Relaxed structures from a DFT study of these cases:
- a 2-atom Sb cluster on Ti(0001)
- a single Sb adatom on Ti(0001)
- a 3-atom Sb cluster on Ti(0001)
- a 4-atom Sb cluster on Ti(0001)
- a 5-atom Sb cluster on Ti(0001)
- a 6-atom Sb cluster on Ti(0001)

They can include metastable forms and reference structures, such as a clean host or a free molecule. Learned potentials proposed many of the starting structures, and made any amorphous part.

A slab (Sb3Ti64, net moment 7.8 μB), relaxed in RPBE with the first 32 atoms held:
67
Lattice="11.8676 0 0 5.9338 10.2777 0 0 0 25.7376" pbc="T T F"
Ti 0 0 2.027
Ti 2.967 0 2.027
Ti 5.934 0 2.027
Ti 8.9 0 2.027
Ti 1.483 2.569 2.027
Ti 4.451 2.569 2.027
Ti 7.418 2.569 2.027
Ti 10.384 2.569 2.027
Ti 2.967 5.139 2.027
Ti 5.934 5.139 2.027
Ti 8.9 5.139 2.027
Ti 11.867 5.139 2.027
Ti 4.451 7.708 2.027
Ti 7.418 7.708 2.027
Ti 10.384 7.708 2.027
Ti 13.351 7.708 2.027
Ti 2.967 1.713 4.37
Ti 5.934 1.713 4.37
Ti 8.9 1.713 4.37
Ti 11.867 1.713 4.37
Ti 4.451 4.282 4.37
Ti 7.418 4.282 4.37
Ti 10.384 4.282 4.37
Ti 13.351 4.282 4.37
Ti 5.934 6.852 4.37
Ti 8.9 6.852 4.37
Ti 11.867 6.852 4.37
Ti 14.835 6.852 4.37
Ti 7.418 9.421 4.37
Ti 10.384 9.421 4.37
Ti 13.351 9.421 4.37
Ti 16.318 9.421 4.37
Ti 11.731 0.045 6.75
Ti 3.098 0.115 6.746
Ti 10.22 7.764 6.746
Ti 11.901 10.107 6.746
Ti 4.307 2.645 6.804
Ti 10.384 2.569 6.833
Ti 7.524 2.665 6.75
Ti 11.897 4.997 6.75
Ti 5.894 5.092 6.845
Ti 14.814 5.197 6.845
Ti 7.424 7.545 6.803
Ti 4.512 7.697 6.845
Ti 13.489 7.794 6.803
Ti 8.77 0.059 6.892
Ti 1.497 2.425 6.893
Ti 9.019 5.222 6.892
Ti 5.962 1.713 8.749
Ti 11.854 6.826 8.749
Ti 7.403 9.445 8.748
Ti 13.408 4.202 9.011
Ti 7.458 4.371 9.01
Ti 10.384 9.421 9.017
Ti 16.221 9.412 9.011
Ti 11.842 1.657 9.081
Ti 8.866 1.762 9.082
Ti 4.437 4.263 9.077
Ti 10.445 4.287 9.082
Ti 5.958 6.851 9.077
Ti 14.824 6.872 9.077
Ti 3.023 1.573 9.282
Ti 8.993 6.969 9.281
Ti 13.203 9.441 9.281
Sb 5.448 0.838 11.252
Sb 11.356 7.711 11.252
Sb 8.415 9.433 11.252

A slab (Sb4Ti64, net moment 11.9 μB), relaxed in PBEsol with the first 32 atoms held:
68
Lattice="11.6044 0 0 5.8022 10.0497 0 0 0 25.1666" pbc="T T F"
Ti 0 0 1.982
Ti 2.901 0 1.982
Ti 5.802 0 1.982
Ti 8.703 0 1.982
Ti 1.45 2.512 1.982
Ti 4.352 2.512 1.982
Ti 7.253 2.512 1.982
Ti 10.154 2.512 1.982
Ti 2.901 5.025 1.982
Ti 5.802 5.025 1.982
Ti 8.703 5.025 1.982
Ti 11.604 5.025 1.982
Ti 4.352 7.537 1.982
Ti 7.253 7.537 1.982
Ti 10.154 7.537 1.982
Ti 13.055 7.537 1.982
Ti 2.901 1.675 4.273
Ti 5.802 1.675 4.273
Ti 8.703 1.675 4.273
Ti 11.604 1.675 4.273
Ti 4.352 4.187 4.273
Ti 7.253 4.187 4.273
Ti 10.154 4.187 4.273
Ti 13.055 4.187 4.273
Ti 5.802 6.7 4.273
Ti 8.703 6.7 4.273
Ti 11.604 6.7 4.273
Ti 14.506 6.7 4.273
Ti 7.253 9.212 4.273
Ti 10.154 9.212 4.273
Ti 13.055 9.212 4.273
Ti 15.956 9.212 4.273
Ti 7.308 7.552 6.533
Ti 3.172 0.108 6.596
Ti 4.234 2.606 6.575
Ti 7.424 2.629 6.635
Ti 5.837 4.92 6.593
Ti 11.459 5.049 6.565
Ti 2.983 5.11 6.58
Ti 11.685 9.848 6.552
Ti 17.304 10.023 6.609
Ti 8.664 0.065 6.713
Ti 1.468 2.272 6.669
Ti 10.255 2.499 6.747
Ti 13.068 7.388 6.72
Ti 10.049 7.561 6.722
Ti 15.812 7.577 6.702
Ti 8.599 5.141 6.751
Ti 5.839 1.593 8.47
Ti 12.966 4.159 8.53
Ti 7.468 9.4 8.511
Ti 5.845 6.754 8.659
Ti 4.349 4.222 8.796
Ti 10.059 4.217 8.812
Ti 11.547 6.624 8.832
Ti 13.108 9.102 8.814
Ti 8.676 1.704 8.904
Ti 15.998 9.217 8.895
Ti 10.281 9.285 8.913
Ti 11.697 1.557 8.952
Ti 7.113 4.227 9.025
Ti 8.562 6.859 8.995
Ti 3.06 1.799 9.082
Ti 14.504 6.537 9.071
Sb 5.428 2.518 10.941
Sb 6.539 8.663 10.853
Sb 2.431 4.158 10.974
Sb 5.28 5.657 11.112

A slab (Sb4Ti64, net moment 11.7 μB), relaxed in PBEsol with the first 32 atoms held:
68
Lattice="11.6044 0 0 5.8022 10.0497 0 0 0 25.1666" pbc="T T F"
Ti 0 0 1.982
Ti 2.901 0 1.982
Ti 5.802 0 1.982
Ti 8.703 0 1.982
Ti 1.45 2.512 1.982
Ti 4.352 2.512 1.982
Ti 7.253 2.512 1.982
Ti 10.154 2.512 1.982
Ti 2.901 5.025 1.982
Ti 5.802 5.025 1.982
Ti 8.703 5.025 1.982
Ti 11.604 5.025 1.982
Ti 4.352 7.537 1.982
Ti 7.253 7.537 1.982
Ti 10.154 7.537 1.982
Ti 13.055 7.537 1.982
Ti 2.901 1.675 4.273
Ti 5.802 1.675 4.273
Ti 8.703 1.675 4.273
Ti 11.604 1.675 4.273
Ti 4.352 4.187 4.273
Ti 7.253 4.187 4.273
Ti 10.154 4.187 4.273
Ti 13.055 4.187 4.273
Ti 5.802 6.7 4.273
Ti 8.703 6.7 4.273
Ti 11.604 6.7 4.273
Ti 14.506 6.7 4.273
Ti 7.253 9.212 4.273
Ti 10.154 9.212 4.273
Ti 13.055 9.212 4.273
Ti 15.956 9.212 4.273
Ti 5.929 0.003 6.55
Ti 4.327 2.347 6.633
Ti 7.223 2.6 6.621
Ti 10.117 2.554 6.564
Ti 5.871 5.043 6.624
Ti 14.413 5.14 6.609
Ti 10.117 7.403 6.618
Ti 7.297 7.506 6.593
Ti 17.347 9.994 6.554
Ti 2.802 0.076 6.657
Ti 1.649 2.594 6.712
Ti 11.648 4.915 6.711
Ti 8.655 4.981 6.676
Ti 13.013 7.605 6.681
Ti 14.53 10.048 6.714
Ti 4.382 7.566 6.8
Ti 11.646 1.742 8.607
Ti 4.274 4.162 8.6
Ti 10.246 9.188 8.636
Ti 7.159 9.167 8.713
Ti 5.848 1.643 8.752
Ti 8.706 1.768 8.801
Ti 10.117 4.191 8.81
Ti 11.598 6.686 8.839
Ti 14.455 6.725 8.842
Ti 5.868 6.672 8.882
Ti 8.669 6.662 8.857
Ti 13.064 9.255 8.901
Ti 7.157 4.181 8.961
Ti 13.165 4.162 8.967
Ti 16.043 9.37 8.965
Ti 3.009 1.54 9.21
Sb 0.583 0.6 10.973
Sb 4.862 3.148 11.002
Sb 8.723 8.616 10.986
Sb 5.524 0.138 11.074

A slab (Sb4Ti64, net moment 12.1 μB), relaxed in PBEsol with the first 32 atoms held:
68
Lattice="11.6044 0 0 5.8022 10.0497 0 0 0 25.1666" pbc="T T F"
Ti 0 0 1.982
Ti 2.901 0 1.982
Ti 5.802 0 1.982
Ti 8.703 0 1.982
Ti 1.45 2.512 1.982
Ti 4.352 2.512 1.982
Ti 7.253 2.512 1.982
Ti 10.154 2.512 1.982
Ti 2.901 5.025 1.982
Ti 5.802 5.025 1.982
Ti 8.703 5.025 1.982
Ti 11.604 5.025 1.982
Ti 4.352 7.537 1.982
Ti 7.253 7.537 1.982
Ti 10.154 7.537 1.982
Ti 13.055 7.537 1.982
Ti 2.901 1.675 4.273
Ti 5.802 1.675 4.273
Ti 8.703 1.675 4.273
Ti 11.604 1.675 4.273
Ti 4.352 4.187 4.273
Ti 7.253 4.187 4.273
Ti 10.154 4.187 4.273
Ti 13.055 4.187 4.273
Ti 5.802 6.7 4.273
Ti 8.703 6.7 4.273
Ti 11.604 6.7 4.273
Ti 14.506 6.7 4.273
Ti 7.253 9.212 4.273
Ti 10.154 9.212 4.273
Ti 13.055 9.212 4.273
Ti 15.956 9.212 4.273
Ti 1.495 2.549 6.626
Ti 4.267 2.522 6.559
Ti 10.26 2.51 6.596
Ti 8.534 5.078 6.589
Ti 11.677 5.108 6.615
Ti 7.273 7.545 6.604
Ti 13.041 7.599 6.647
Ti 5.789 9.942 6.602
Ti 11.641 10.001 6.639
Ti 2.88 0.064 6.74
Ti 7.372 2.529 6.666
Ti 5.793 4.856 6.716
Ti 14.503 5.043 6.668
Ti 10.086 7.46 6.714
Ti 15.911 7.508 6.652
Ti 14.537 10.047 6.691
Ti 10.034 4.38 8.601
Ti 11.765 1.472 8.706
Ti 5.657 1.749 8.659
Ti 5.806 6.63 8.717
Ti 8.972 1.758 8.839
Ti 4.246 4.148 8.841
Ti 14.446 6.687 8.808
Ti 7.259 9.11 8.812
Ti 10.198 9.223 8.82
Ti 2.882 1.747 8.915
Ti 12.935 4.152 8.868
Ti 8.593 6.658 8.864
Ti 11.617 6.755 8.851
Ti 15.993 9.128 8.869
Ti 13.081 9.25 8.892
Ti 7.272 4.046 9.019
Sb 7.193 1.332 10.844
Sb 10.801 2.945 10.758
Sb 10.09 3.126 13.448
Sb 7.658 2.068 13.491

A slab (Sb4Ti64, net moment 11.6 μB), relaxed in PBEsol with the first 32 atoms held:
68
Lattice="11.6044 0 0 5.8022 10.0497 0 0 0 25.1666" pbc="T T F"
Ti 0 0 1.982
Ti 2.901 0 1.982
Ti 5.802 0 1.982
Ti 8.703 0 1.982
Ti 1.45 2.512 1.982
Ti 4.352 2.512 1.982
Ti 7.253 2.512 1.982
Ti 10.154 2.512 1.982
Ti 2.901 5.025 1.982
Ti 5.802 5.025 1.982
Ti 8.703 5.025 1.982
Ti 11.604 5.025 1.982
Ti 4.352 7.537 1.982
Ti 7.253 7.537 1.982
Ti 10.154 7.537 1.982
Ti 13.055 7.537 1.982
Ti 2.901 1.675 4.273
Ti 5.802 1.675 4.273
Ti 8.703 1.675 4.273
Ti 11.604 1.675 4.273
Ti 4.352 4.187 4.273
Ti 7.253 4.187 4.273
Ti 10.154 4.187 4.273
Ti 13.055 4.187 4.273
Ti 5.802 6.7 4.273
Ti 8.703 6.7 4.273
Ti 11.604 6.7 4.273
Ti 14.506 6.7 4.273
Ti 7.253 9.212 4.273
Ti 10.154 9.212 4.273
Ti 13.055 9.212 4.273
Ti 15.956 9.212 4.273
Ti 0.042 0.054 6.566
Ti 5.765 0.053 6.568
Ti 4.39 2.483 6.622
Ti 13.021 2.483 6.621
Ti 8.703 4.95 6.6
Ti 5.989 5.078 6.594
Ti 11.419 5.077 6.593
Ti 2.902 0.083 6.677
Ti 2.902 4.986 6.653
Ti 4.372 7.396 6.657
Ti 13.032 7.395 6.659
Ti 7.197 7.667 6.676
Ti 10.207 7.663 6.674
Ti 14.505 9.943 6.681
Ti 7.242 2.46 6.756
Ti 10.17 2.457 6.758
Ti 4.587 4.254 8.666
Ti 12.821 4.254 8.666
Ti 8.7 6.672 8.671
Ti 12.833 9.174 8.705
Ti 16.185 9.178 8.699
Ti 7.313 9.332 8.824
Ti 10.093 9.329 8.82
Ti 8.703 1.464 8.922
Ti 5.739 1.648 8.895
Ti 11.675 1.651 8.897
Ti 2.902 1.984 8.892
Ti 7.347 4.16 8.869
Ti 10.057 4.16 8.866
Ti 5.882 6.683 8.892
Ti 11.519 6.68 8.891
Ti 14.505 6.708 8.88
Sb 2.903 4.545 10.771
Sb 14.519 8.837 10.81
Sb 14.501 5.318 13.461
Sb 14.512 7.966 13.469

A slab (Sb4Ti64, net moment 7.1 μB), relaxed in r2SCAN+rVV10 with the first 32 atoms held:
68
Lattice="11.712 0 0 5.856 10.1429 0 0 0 25.4" pbc="T T F"
Ti 0 0 2
Ti 2.928 0 2
Ti 5.856 0 2
Ti 8.784 0 2
Ti 1.464 2.535 2
Ti 4.392 2.535 2
Ti 7.32 2.535 2
Ti 10.248 2.535 2
Ti 2.928 5.072 2
Ti 5.856 5.072 2
Ti 8.784 5.072 2
Ti 11.712 5.072 2
Ti 4.392 7.607 2
Ti 7.32 7.607 2
Ti 10.248 7.607 2
Ti 13.176 7.607 2
Ti 2.928 1.691 4.313
Ti 5.856 1.691 4.313
Ti 8.784 1.691 4.313
Ti 11.712 1.691 4.313
Ti 4.392 4.226 4.313
Ti 7.32 4.226 4.313
Ti 10.248 4.226 4.313
Ti 13.176 4.226 4.313
Ti 5.856 6.762 4.313
Ti 8.784 6.762 4.313
Ti 11.712 6.762 4.313
Ti 14.64 6.762 4.313
Ti 7.32 9.297 4.313
Ti 10.248 9.297 4.313
Ti 13.176 9.297 4.313
Ti 16.104 9.297 4.313
Ti 1.469 2.327 6.646
Ti 4.2 2.646 6.65
Ti 11.531 5.149 6.632
Ti 3.101 5.196 6.637
Ti 7.467 2.606 6.683
Ti 5.869 4.869 6.732
Ti 7.36 7.633 6.659
Ti 11.774 9.981 6.665
Ti 8.776 0.032 6.784
Ti 11.666 0.021 6.766
Ti 3.151 0.073 6.791
Ti 10.348 2.559 6.816
Ti 13.21 7.458 6.84
Ti 10.191 7.644 6.837
Ti 16.017 7.671 6.764
Ti 8.643 5.124 6.878
Ti 13.116 4.246 8.473
Ti 5.775 1.711 8.553
Ti 5.892 6.661 8.769
Ti 7.413 9.355 8.817
Ti 8.781 1.667 9.013
Ti 10.177 4.229 9.01
Ti 11.691 6.714 9.011
Ti 13.275 9.214 8.997
Ti 16.197 9.271 9.035
Ti 2.899 1.741 9.136
Ti 11.781 1.767 9.091
Ti 4.258 4.16 9.081
Ti 8.683 6.851 9.069
Ti 10.429 9.395 9.108
Ti 7.13 4.086 9.197
Ti 14.688 6.605 9.179
Sb 6.638 1.026 10.963
Sb 13.52 3.868 11.006
Sb 6.664 8.149 11.12
Sb 5.243 5.613 11.264

A slab (Sb4Ti64, net moment 10.2 μB), relaxed in RPBE with the first 32 atoms held:
68
Lattice="11.8676 0 0 5.9338 10.2777 0 0 0 25.7376" pbc="T T F"
Ti 0 0 2.027
Ti 2.967 0 2.027
Ti 5.934 0 2.027
Ti 8.9 0 2.027
Ti 1.483 2.569 2.027
Ti 4.451 2.569 2.027
Ti 7.418 2.569 2.027
Ti 10.384 2.569 2.027
Ti 2.967 5.139 2.027
Ti 5.934 5.139 2.027
Ti 8.9 5.139 2.027
Ti 11.867 5.139 2.027
Ti 4.451 7.708 2.027
Ti 7.418 7.708 2.027
Ti 10.384 7.708 2.027
Ti 13.351 7.708 2.027
Ti 2.967 1.713 4.37
Ti 5.934 1.713 4.37
Ti 8.9 1.713 4.37
Ti 11.867 1.713 4.37
Ti 4.451 4.282 4.37
Ti 7.418 4.282 4.37
Ti 10.384 4.282 4.37
Ti 13.351 4.282 4.37
Ti 5.934 6.852 4.37
Ti 8.9 6.852 4.37
Ti 11.867 6.852 4.37
Ti 14.835 6.852 4.37
Ti 7.418 9.421 4.37
Ti 10.384 9.421 4.37
Ti 13.351 9.421 4.37
Ti 16.318 9.421 4.37
Ti 4.303 2.655 6.723
Ti 3.082 5.232 6.737
Ti 11.72 5.188 6.738
Ti 7.454 7.709 6.698
Ti 11.927 10.09 6.744
Ti 11.759 0.018 6.775
Ti 3.193 0.103 6.792
Ti 1.482 2.358 6.788
Ti 7.554 2.661 6.798
Ti 5.962 5.01 6.775
Ti 8.879 0.028 6.862
Ti 10.465 2.587 6.864
Ti 8.786 5.214 6.935
Ti 13.383 7.572 6.888
Ti 10.3 7.745 6.865
Ti 16.228 7.757 6.855
Ti 5.918 1.652 8.708
Ti 13.303 4.269 8.713
Ti 7.524 9.557 8.764
Ti 5.997 6.843 8.889
Ti 4.445 4.257 9.029
Ti 10.313 4.289 9.035
Ti 11.822 6.805 9.047
Ti 13.418 9.329 9.036
Ti 8.911 1.711 9.063
Ti 11.924 1.682 9.111
Ti 8.795 6.997 9.148
Ti 16.386 9.397 9.124
Ti 10.461 9.485 9.129
Ti 14.89 6.705 9.243
Ti 3.062 1.83 9.252
Ti 7.271 4.266 9.265
Sb 5.427 2.465 11.223
Sb 14.264 4.305 11.227
Sb 6.946 8.588 11.179
Sb 5.273 5.818 11.382

A slab (Sb4Ti64, net moment 4.7 μB), relaxed in r2SCAN+rVV10 with the first 32 atoms held:
68
Lattice="11.712 0 0 5.856 10.1429 0 0 0 25.4" pbc="T T F"
Ti 0 0 2
Ti 2.928 0 2
Ti 5.856 0 2
Ti 8.784 0 2
Ti 1.464 2.535 2
Ti 4.392 2.535 2
Ti 7.32 2.535 2
Ti 10.248 2.535 2
Ti 2.928 5.072 2
Ti 5.856 5.072 2
Ti 8.784 5.072 2
Ti 11.712 5.072 2
Ti 4.392 7.607 2
Ti 7.32 7.607 2
Ti 10.248 7.607 2
Ti 13.176 7.607 2
Ti 2.928 1.691 4.313
Ti 5.856 1.691 4.313
Ti 8.784 1.691 4.313
Ti 11.712 1.691 4.313
Ti 4.392 4.226 4.313
Ti 7.32 4.226 4.313
Ti 10.248 4.226 4.313
Ti 13.176 4.226 4.313
Ti 5.856 6.762 4.313
Ti 8.784 6.762 4.313
Ti 11.712 6.762 4.313
Ti 14.64 6.762 4.313
Ti 7.32 9.297 4.313
Ti 10.248 9.297 4.313
Ti 13.176 9.297 4.313
Ti 16.104 9.297 4.313
Ti 0.007 0.006 6.716
Ti 5.852 0.001 6.72
Ti 5.942 5.09 6.727
Ti 8.784 5.101 6.75
Ti 11.627 5.087 6.727
Ti 2.929 0.085 6.812
Ti 4.401 2.536 6.755
Ti 7.348 2.507 6.827
Ti 10.219 2.503 6.827
Ti 13.167 2.537 6.757
Ti 2.928 5.053 6.759
Ti 4.396 7.546 6.76
Ti 13.175 7.548 6.761
Ti 7.313 7.679 6.782
Ti 10.253 7.678 6.781
Ti 14.637 10.095 6.789
Ti 4.554 4.283 8.905
Ti 13.015 4.286 8.909
Ti 8.782 6.793 8.943
Ti 13.047 9.267 8.929
Ti 16.238 9.271 8.919
Ti 5.83 1.666 8.955
Ti 11.739 1.668 8.957
Ti 7.376 4.19 8.979
Ti 10.191 4.188 8.977
Ti 14.641 6.739 9.034
Ti 5.902 6.754 8.983
Ti 11.664 6.754 8.978
Ti 7.344 9.372 8.974
Ti 10.221 9.372 8.974
Ti 8.784 1.54 9.113
Ti 2.929 1.898 9.066
Sb 2.931 4.624 11.048
Sb 14.658 8.777 11.081
Sb 14.654 5.317 13.733
Sb 14.649 7.979 13.739

A slab (Sb4Ti64, net moment 6.8 μB), relaxed in RPBE with the first 32 atoms held:
68
Lattice="11.8676 0 0 5.9338 10.2777 0 0 0 25.7376" pbc="T T F"
Ti 0 0 2.027
Ti 2.967 0 2.027
Ti 5.934 0 2.027
Ti 8.9 0 2.027
Ti 1.483 2.569 2.027
Ti 4.451 2.569 2.027
Ti 7.418 2.569 2.027
Ti 10.384 2.569 2.027
Ti 2.967 5.139 2.027
Ti 5.934 5.139 2.027
Ti 8.9 5.139 2.027
Ti 11.867 5.139 2.027
Ti 4.451 7.708 2.027
Ti 7.418 7.708 2.027
Ti 10.384 7.708 2.027
Ti 13.351 7.708 2.027
Ti 2.967 1.713 4.37
Ti 5.934 1.713 4.37
Ti 8.9 1.713 4.37
Ti 11.867 1.713 4.37
Ti 4.451 4.282 4.37
Ti 7.418 4.282 4.37
Ti 10.384 4.282 4.37
Ti 13.351 4.282 4.37
Ti 5.934 6.852 4.37
Ti 8.9 6.852 4.37
Ti 11.867 6.852 4.37
Ti 14.835 6.852 4.37
Ti 7.418 9.421 4.37
Ti 10.384 9.421 4.37
Ti 13.351 9.421 4.37
Ti 16.318 9.421 4.37
Ti 5.898 0.015 6.75
Ti 0.036 0.015 6.75
Ti 2.967 0.032 6.838
Ti 1.476 2.554 6.806
Ti 4.458 2.553 6.807
Ti 2.968 5.125 6.809
Ti 8.903 5.118 6.811
Ti 6.01 5.151 6.784
Ti 11.794 5.151 6.784
Ti 4.461 7.634 6.816
Ti 13.342 7.634 6.816
Ti 7.387 7.748 6.836
Ti 10.415 7.749 6.837
Ti 14.835 10.239 6.822
Ti 7.435 2.522 6.876
Ti 10.367 2.522 6.876
Ti 5.906 1.686 9.04
Ti 11.896 1.686 9.04
Ti 4.575 4.312 8.984
Ti 7.447 4.254 9.03
Ti 10.357 4.254 9.03
Ti 13.228 4.312 8.984
Ti 8.9 6.851 8.982
Ti 13.213 9.417 8.955
Ti 16.456 9.417 8.956
Ti 7.433 9.471 9.023
Ti 10.369 9.473 9.024
Ti 8.901 1.577 9.143
Ti 2.967 1.833 9.081
Ti 5.961 6.829 9.075
Ti 11.841 6.829 9.074
Ti 14.835 6.868 9.094
Sb 14.834 8.973 11.149
Sb 2.967 4.843 11.175
Sb 14.833 5.557 13.923
Sb 14.831 8.252 13.894

A slab (Sb5Ti64, net moment 10.8 μB), relaxed in PBEsol with the first 32 atoms held:
69
Lattice="11.6044 0 0 5.8022 10.0497 0 0 0 25.1666" pbc="T T F"
Ti 0 0 1.982
Ti 2.901 0 1.982
Ti 5.802 0 1.982
Ti 8.703 0 1.982
Ti 1.45 2.512 1.982
Ti 4.352 2.512 1.982
Ti 7.253 2.512 1.982
Ti 10.154 2.512 1.982
Ti 2.901 5.025 1.982
Ti 5.802 5.025 1.982
Ti 8.703 5.025 1.982
Ti 11.604 5.025 1.982
Ti 4.352 7.537 1.982
Ti 7.253 7.537 1.982
Ti 10.154 7.537 1.982
Ti 13.055 7.537 1.982
Ti 2.901 1.675 4.273
Ti 5.802 1.675 4.273
Ti 8.703 1.675 4.273
Ti 11.604 1.675 4.273
Ti 4.352 4.187 4.273
Ti 7.253 4.187 4.273
Ti 10.154 4.187 4.273
Ti 13.055 4.187 4.273
Ti 5.802 6.7 4.273
Ti 8.703 6.7 4.273
Ti 11.604 6.7 4.273
Ti 14.506 6.7 4.273
Ti 7.253 9.212 4.273
Ti 10.154 9.212 4.273
Ti 13.055 9.212 4.273
Ti 15.956 9.212 4.273
Ti 10.285 2.548 6.547
Ti 7.064 2.624 6.542
Ti 5.954 0.037 6.573
Ti 4.298 2.369 6.59
Ti 5.935 5.129 6.624
Ti 14.412 5.171 6.601
Ti 10.143 7.438 6.574
Ti 7.259 7.531 6.561
Ti 14.517 9.899 6.639
Ti 17.338 10.043 6.607
Ti 2.811 0.101 6.663
Ti 1.613 2.616 6.71
Ti 8.716 4.792 6.666
Ti 11.578 5.019 6.744
Ti 12.935 7.606 6.737
Ti 4.438 7.559 6.823
Ti 8.625 1.766 8.481
Ti 4.307 4.2 8.545
Ti 10.244 9.173 8.621
Ti 8.664 6.549 8.679
Ti 7.236 9.086 8.741
Ti 5.751 1.669 8.797
Ti 11.743 1.683 8.75
Ti 14.468 6.779 8.834
Ti 10.137 4.043 8.916
Ti 13.163 4.226 8.918
Ti 11.507 6.756 8.939
Ti 7.134 4.116 9.01
Ti 5.903 6.66 8.953
Ti 13.09 9.34 8.974
Ti 16.052 9.415 9.018
Ti 2.989 1.583 9.158
Sb 9.778 1.76 10.89
Sb 8.945 8.081 10.934
Sb 4.722 3.267 10.995
Sb 5.331 0.132 11.081
Sb 0.821 0.33 11.092

A slab (Sb5Ti64, net moment 10.5 μB), relaxed in PBEsol with the first 32 atoms held:
69
Lattice="11.6044 0 0 5.8022 10.0497 0 0 0 25.1666" pbc="T T F"
Ti 0 0 1.982
Ti 2.901 0 1.982
Ti 5.802 0 1.982
Ti 8.703 0 1.982
Ti 1.45 2.512 1.982
Ti 4.352 2.512 1.982
Ti 7.253 2.512 1.982
Ti 10.154 2.512 1.982
Ti 2.901 5.025 1.982
Ti 5.802 5.025 1.982
Ti 8.703 5.025 1.982
Ti 11.604 5.025 1.982
Ti 4.352 7.537 1.982
Ti 7.253 7.537 1.982
Ti 10.154 7.537 1.982
Ti 13.055 7.537 1.982
Ti 2.901 1.675 4.273
Ti 5.802 1.675 4.273
Ti 8.703 1.675 4.273
Ti 11.604 1.675 4.273
Ti 4.352 4.187 4.273
Ti 7.253 4.187 4.273
Ti 10.154 4.187 4.273
Ti 13.055 4.187 4.273
Ti 5.802 6.7 4.273
Ti 8.703 6.7 4.273
Ti 11.604 6.7 4.273
Ti 14.506 6.7 4.273
Ti 7.253 9.212 4.273
Ti 10.154 9.212 4.273
Ti 13.055 9.212 4.273
Ti 15.956 9.212 4.273
Ti 5.802 4.961 6.533
Ti 2.78 0.089 6.556
Ti 5.95 0.119 6.595
Ti 10.086 2.446 6.553
Ti 4.385 2.451 6.597
Ti 8.499 5.108 6.598
Ti 10.219 7.284 6.553
Ti 15.833 7.532 6.603
Ti 7.49 7.677 6.568
Ti 13.053 2.58 6.651
Ti 11.737 5.012 6.653
Ti 14.422 4.985 6.722
Ti 12.951 7.631 6.713
Ti 5.804 9.839 6.698
Ti 8.775 0.006 6.801
Ti 7.282 2.619 6.781
Ti 10.199 9.114 8.413
Ti 6.001 6.838 8.47
Ti 10.038 4.252 8.554
Ti 11.522 1.613 8.704
Ti 4.399 4.26 8.741
Ti 2.964 1.712 8.802
Ti 14.457 6.697 8.846
Ti 8.74 1.796 8.93
Ti 11.619 6.572 8.928
Ti 8.787 6.748 8.903
Ti 12.947 9.251 8.918
Ti 5.723 1.724 8.955
Ti 7.137 4.394 9.001
Ti 16.043 9.048 8.962
Ti 7.453 9.303 9.031
Ti 12.996 4.037 9.096
Sb 4.927 6.332 10.821
Sb 10.579 3.226 10.94
Sb 10.135 9.984 10.906
Sb 1.295 1.334 11.122
Sb 3.967 3.025 11.142

A slab (Sb5Ti64, net moment 9.1 μB), relaxed in r2SCAN+rVV10 with the first 32 atoms held:
69
Lattice="11.712 0 0 5.856 10.1429 0 0 0 25.4" pbc="T T F"
Ti 0 0 2
Ti 2.928 0 2
Ti 5.856 0 2
Ti 8.784 0 2
Ti 1.464 2.535 2
Ti 4.392 2.535 2
Ti 7.32 2.535 2
Ti 10.248 2.535 2
Ti 2.928 5.072 2
Ti 5.856 5.072 2
Ti 8.784 5.072 2
Ti 11.712 5.072 2
Ti 4.392 7.607 2
Ti 7.32 7.607 2
Ti 10.248 7.607 2
Ti 13.176 7.607 2
Ti 2.928 1.691 4.313
Ti 5.856 1.691 4.313
Ti 8.784 1.691 4.313
Ti 11.712 1.691 4.313
Ti 4.392 4.226 4.313
Ti 7.32 4.226 4.313
Ti 10.248 4.226 4.313
Ti 13.176 4.226 4.313
Ti 5.856 6.762 4.313
Ti 8.784 6.762 4.313
Ti 11.712 6.762 4.313
Ti 14.64 6.762 4.313
Ti 7.32 9.297 4.313
Ti 10.248 9.297 4.313
Ti 13.176 9.297 4.313
Ti 16.104 9.297 4.313
Ti 2.844 0.055 6.744
Ti 6.035 0.07 6.719
Ti 4.367 2.331 6.678
Ti 7.121 2.628 6.661
Ti 10.41 2.583 6.656
Ti 6.019 5.156 6.671
Ti 14.507 5.187 6.653
Ti 7.283 7.608 6.711
Ti 10.241 7.568 6.654
Ti 14.666 9.971 6.699
Ti 17.518 10.137 6.742
Ti 1.615 2.575 6.824
Ti 8.815 4.836 6.769
Ti 11.64 5.109 6.835
Ti 4.451 7.537 6.845
Ti 13.066 7.685 6.863
Ti 8.765 1.742 8.561
Ti 4.337 4.253 8.555
Ti 8.791 6.636 8.785
Ti 10.359 9.296 8.755
Ti 11.809 1.651 8.946
Ti 7.383 9.197 8.945
Ti 13.171 4.248 8.973
Ti 14.62 6.845 8.989
Ti 5.828 1.783 9.084
Ti 10.238 4.051 9.113
Ti 7.263 4.185 9.104
Ti 5.861 6.642 9.131
Ti 11.593 6.828 9.083
Ti 16.2 9.356 9.081
Ti 13.237 9.517 9.165
Ti 3.028 1.645 9.296
Sb 5.039 4.013 11.05
Sb 9.67 1.491 11.063
Sb 9.332 7.946 11.102
Sb 0.572 0.104 11.281
Sb 5.239 0.117 11.258
